Relaxed structures: F-43m GaSb(110) on P21/c As2Se3(010)

2 cells of GaSb(110) on 1 of As2Se3(010), with [1-10] along [100]; the film is strained by −0.1% and −1.1% in the plane and +0.4% along its normal. The learned potential PET-MAD placed the film on the substrate, for up to three pairs of terminations. DFT then relaxed up to 6 Å on each side of the interface, with the rest of the substrate held and the rest of the film rigid, and the same atoms of each slab alone.

The strained slab of F-43m GaSb(110) alone (22 Ga and 22 Sb atoms), relaxed in r2SCAN+rVV10:
44
Lattice="4.3063 0 0 -0.1093 12.1222 0 0 0 35.84" pbc="T T F"
Sb 2.403 1.71 6.797
Sb 2.35 7.772 6.794
Ga 0.25 0.431 7.576
Ga 0.197 6.496 7.576
Ga 2.388 2.973 9.147
Ga 2.334 9.032 9.145
Sb 0.229 4.512 9.276
Sb 0.174 10.571 9.276
Sb 2.407 1.515 11.392
Ga 0.206 6.045 11.43
Sb 2.354 7.576 11.391
Ga 0.15 12.105 11.43
Ga 2.384 3 13.582
Sb 0.226 4.522 13.582
Ga 2.329 9.061 13.582
Sb 0.171 10.583 13.582
Sb 2.406 1.492 15.752
Ga 0.203 6.03 15.752
Sb 2.352 7.553 15.752
Ga 0.149 12.091 15.752
Ga 2.384 3 17.921
Sb 0.226 4.522 17.921
Ga 2.329 9.061 17.921
Sb 0.171 10.583 17.921
Sb 2.406 1.492 20.09
Ga 0.203 6.03 20.09
Sb 2.352 7.553 20.09
Ga 0.149 12.091 20.09
Ga 2.384 3 22.26
Sb 0.226 4.522 22.26
Ga 2.329 9.061 22.26
Sb 0.171 10.583 22.26
Sb 2.403 1.514 24.449
Ga 0.2 6.045 24.41
Sb 2.349 7.575 24.449
Ga 0.145 12.106 24.41
Sb 0.225 4.508 26.56
Sb 0.17 10.569 26.56
Ga 2.381 2.968 26.695
Ga 2.326 9.029 26.695
Ga 0.264 0.427 28.263
Ga 0.209 6.488 28.263
Sb 2.414 1.706 29.046
Sb 2.36 7.767 29.046
